Relaxed surfaces of ZnB2O4 (R-3)

Miller indices refer to the conventional cell with roughly a = 12.3 Å, c = 8.0 Å. A slab's termination, or an adsorbate's site, needn't be the most stable one. Unless it was free, the lattice is the bulk crystal's, which may come from another functional.

A (0001) slab (48 B, 96 O and 24 Zn atoms), relaxed in r2SCAN:
168
Lattice="12.2876 0 0 6.1438 10.6414 0 0 0 24.0859" pbc="T T F"
O 4.149 0.398 7.097
O 9.868 3.394 7.097
O 4.415 6.849 7.097
O 12.155 3.054 7.17
O 15.853 9 7.17
O 8.855 9.229 7.17
Zn 11.862 5.121 7.313
Zn 14.21 7.712 7.313
Zn 10.791 8.45 7.313
O 13.695 5.892 7.5
O 10.542 6.477 7.5
O 12.625 8.915 7.5
B 4.681 1.558 7.634
O 8.025 2.061 7.581
B 10.931 2.644 7.562
O 3.916 2.661 7.581
B 8.598 3.274 7.634
B 5.153 5.809 7.634
O 6.49 5.919 7.581
B 16.819 8.145 7.562
B 9.112 10.494 7.562
Zn 13.558 2.332 8.348
Zn 7.528 8.375 8.348
Zn 15.777 10.575 8.348
O 5.83 1.495 8.384
O 8.078 4.301 8.384
O 4.524 4.845 8.384
O 2.144 0.505 8.517
O 10.779 1.605 8.517
O 5.509 8.532 8.517
O 7.717 0.016 8.64
B 7.284 1.396 8.619
B 3.71 3.635 8.619
O 2.299 3.95 8.64
B 7.437 5.61 8.619
O 8.415 6.675 8.64
B 13.852 5.249 8.775
B 9.907 6.662 8.775
B 13.103 9.372 8.775
O 12.435 4.878 9.255
O 10.295 8.075 9.255
O 14.134 8.33 9.255
O 10.223 5.746 9.87
O 14.488 5.98 9.87
O 12.153 9.557 9.87
O 7.588 2.094 9.968
B 11.163 2.119 9.962
O 4.163 3.023 9.968
O 10.625 3.478 10.009
O 6.681 5.524 9.968
O 16.251 7.462 10.009
B 17.159 8.608 9.962
O 9.987 10.342 10.009
B 8.541 10.556 9.962
O 12.602 2.158 10.089
O 7.856 9.29 10.089
O 16.405 9.834 10.089
Zn 5.024 1.232 10.184
Zn 8.709 3.735 10.184
B 11.319 4.799 10.163
Zn 4.698 5.675 10.184
B 14.76 7.403 10.163
B 10.784 9.081 10.163
O 2.052 0.873 10.983
O 10.505 1.34 10.983
O 5.874 8.428 10.983
B 9.871 0.042 11.22
B 1.244 2.072 11.22
B 7.316 8.528 11.22
O 8.405 0.269 11.303
B 7.635 1.519 11.301
O 2.174 3.228 11.303
B 3.642 3.27 11.301
B 7.155 5.852 11.301
O 7.852 7.144 11.303
Zn 13.699 4.988 11.372
Zn 9.758 6.926 11.372
Zn 13.406 9.369 11.372
O 11.765 5.059 11.563
O 14.312 7.659 11.563
O 10.787 8.565 11.563
O 6.21 1.192 11.735
O 4.071 4.668 11.735
O 8.151 4.782 11.735
O 4.137 2.312 12.35
O 8.217 2.426 12.35
O 6.078 5.903 12.35
O 12.811 2.035 12.523
O 7.645 9.171 12.523
O 16.408 10.077 12.523
Zn 2.53 0.169 12.714
Zn 10.877 2.106 12.714
Zn 5.025 8.366 12.714
B 5.133 1.242 12.785
B 8.646 3.824 12.785
O 10.114 3.866 12.783
B 4.653 5.575 12.785
O 16.17 6.826 12.783
O 10.579 10.591 12.783
B 11.043 5.022 12.865
B 14.704 7.053 12.865
B 11.116 9.208 12.865
O 14.07 5.754 13.103
O 10.236 6.221 13.103
O 12.557 9.308 13.103
Zn 7.589 1.419 13.902
B 13.257 2.295 13.923
Zn 3.578 3.359 13.902
Zn 7.264 5.863 13.902
B 7.647 8.655 13.923
B 15.959 10.333 13.923
O 11.973 4.936 13.997
O 14.314 7.901 13.997
O 10.576 8.446 13.997
O 5.607 1.57 14.118
O 13.95 3.616 14.077
O 8.124 4.071 14.118
O 4.7 5.001 14.118
B 13.412 4.975 14.124
B 9.891 7.18 14.124
O 8.444 7.394 14.077
B 13.56 9.127 14.124
O 14.469 10.273 14.077
O 10.088 1.114 14.216
O 2.065 1.348 14.216
O 6.279 8.179 14.216
O 12.141 2.216 14.831
O 16.585 9.406 14.831
O 8.137 9.66 14.831
B 2.38 0.432 15.311
B 10.723 1.845 15.311
B 5.328 8.364 15.311
O 3.873 0.419 15.446
O 9.988 3.145 15.446
O 4.57 7.078 15.446
B 4.851 1.484 15.466
B 8.577 3.459 15.466
B 5.003 5.698 15.466
O 13.797 5.49 15.569
O 10.143 6.59 15.569
O 12.923 9.204 15.569
O 7.764 2.25 15.702
O 4.21 2.793 15.702
Zn 11.017 4.762 15.738
O 6.457 5.599 15.702
Zn 14.942 7.16 15.738
Zn 10.903 9.36 15.738
O 5.797 1.175 16.505
B 7.135 1.285 16.452
B 3.69 3.82 16.452
O 8.371 4.433 16.505
B 13.644 4.45 16.524
O 4.263 5.033 16.505
B 7.607 5.536 16.452
B 9.319 7.242 16.524
B 13.9 9.591 16.524
O 1.745 0.618 16.586
O 10.88 1.203 16.586
O 5.806 8.821 16.586
Zn 12.713 1.973 16.773
Zn 7.64 9.286 16.773
Zn 16.51 10.023 16.773
O 12.42 4.04 16.915
O 9.577 8.507 16.915
O 14.866 8.736 16.915
O 7.873 0.245 16.989
O 2.419 3.701 16.989
O 8.139 6.696 16.989

A (10-10) slab (36 B, 72 O and 18 Zn atoms), relaxed in r2SCAN:
126
Lattice="8.1137 0 0 0 12.2876 0 0 0 26.4046" pbc="T T F"
O 3.41 9.51 7.125
Zn 1.712 9.598 7.842
O 0.713 7.94 7.878
O 0.513 3.841 8.106
B 4.3 9.453 8.081
O 1.653 1.759 8.247
O 5.254 8.399 8.176
B 0.587 2.515 8.491
Zn 7.162 8.591 8.63
O 1.565 5.92 8.866
O 7.841 10.419 8.922
B 1.01 7.202 9.011
B 0.586 4.794 9.111
O 4.404 10.393 9.157
O 7.63 2.052 9.308
O 7.418 5.532 9.293
O 5.142 6.181 9.255
O 2.058 10.882 9.335
B 4.977 7.669 9.488
B 6.141 5.308 9.588
Zn 3.234 5.83 9.808
O 3.623 7.772 9.903
Zn 6.178 10.753 9.929
B 0.684 10.851 9.926
O 3.729 0.264 10.001
O 6.075 0.42 10.041
Zn 1.991 1.146 9.956
B 3.366 11.076 9.963
O 0.687 7.706 10.219
B 4.86 0.986 10.304
B 7.445 1.03 10.286
O 5.776 4.168 10.309
O 0.995 4.147 10.439
O 5.997 8.236 10.363
O 0.372 12.252 10.384
O 3.374 4.189 10.856
O 4.715 2.158 11.035
O 0.688 9.959 11.112
Zn 7.449 3.568 11.198
B 4.709 3.672 11.161
B 1.999 3.71 11.378
B 0.625 8.495 11.429
O 3.39 10.618 11.359
O 7.386 1.719 11.592
O 2.037 2.246 11.608
Zn 3.488 8.701 11.571
B 6.185 8.659 11.774
O 6.085 10.155 11.774
O 7.495 8.229 12.183
O 1.799 8.157 12.268
O 2.379 0.087 12.645
O 5.044 4.001 12.596
O 5.066 8.132 12.65
Zn 0.768 11.206 12.569
O 1.74 4.331 12.672
B 3.409 11.304 12.689
O 7.179 12.049 12.841
B 7.437 1.189 12.942
B 1.996 1.511 12.908
Zn 4.682 1.48 12.933
O 7.438 4.635 12.864
B 6.108 11.071 12.936
O 4.76 11.813 12.979
O 3.354 6.619 13.425
O 0.676 1.509 13.541
B 6.118 4.633 13.497
Zn 3.432 4.664 13.472
B 0.677 4.955 13.463
B 2.005 7.361 13.469
O 0.935 6.382 13.564
O 6.374 1.812 13.732
B 4.705 7.128 13.716
O 3.069 2.143 13.808
O 5.734 6.057 13.76
Zn 7.345 7.225 13.836
O 3.047 10.299 13.755
O 6.315 10.275 14.137
O 0.619 10.203 14.221
O 2.029 8.276 14.631
B 1.929 9.773 14.631
O 6.076 3.898 14.797
O 0.727 4.424 14.812
Zn 4.626 9.73 14.834
B 6.114 2.434 15.027
O 4.724 7.814 15.045
B 7.489 9.936 14.976
B 3.405 2.472 15.243
Zn 0.665 2.576 15.206
O 7.425 8.472 15.293
O 3.399 3.986 15.37
O 4.74 1.955 15.549
O 7.119 1.997 15.966
O 7.741 6.179 16.02
O 2.116 10.196 16.042
O 2.338 1.976 16.096
B 0.669 5.114 16.119
B 3.254 5.158 16.101
O 7.427 10.725 16.186
Zn 6.123 4.998 16.449
O 2.039 5.724 16.363
O 4.385 5.88 16.403
B 4.748 7.355 16.441
B 7.43 7.58 16.478
Zn 1.936 7.678 16.476
O 4.491 10.66 16.502
Zn 4.88 0.314 16.597
B 1.972 0.836 16.817
B 3.136 10.763 16.916
O 0.695 0.611 17.112
O 0.484 4.091 17.097
O 6.055 7.549 17.069
O 2.971 12.251 17.149
O 3.71 8.039 17.248
B 7.528 1.349 17.294
B 7.104 11.229 17.393
O 6.549 0.224 17.539
O 0.273 8.013 17.483
Zn 0.952 9.84 17.774
B 7.527 3.629 17.914
O 6.46 4.385 18.157
O 2.86 10.032 18.228
O 7.601 2.303 18.299
B 3.814 8.979 18.324
O 7.401 10.491 18.527
Zn 6.401 8.833 18.563
O 4.704 8.922 19.28
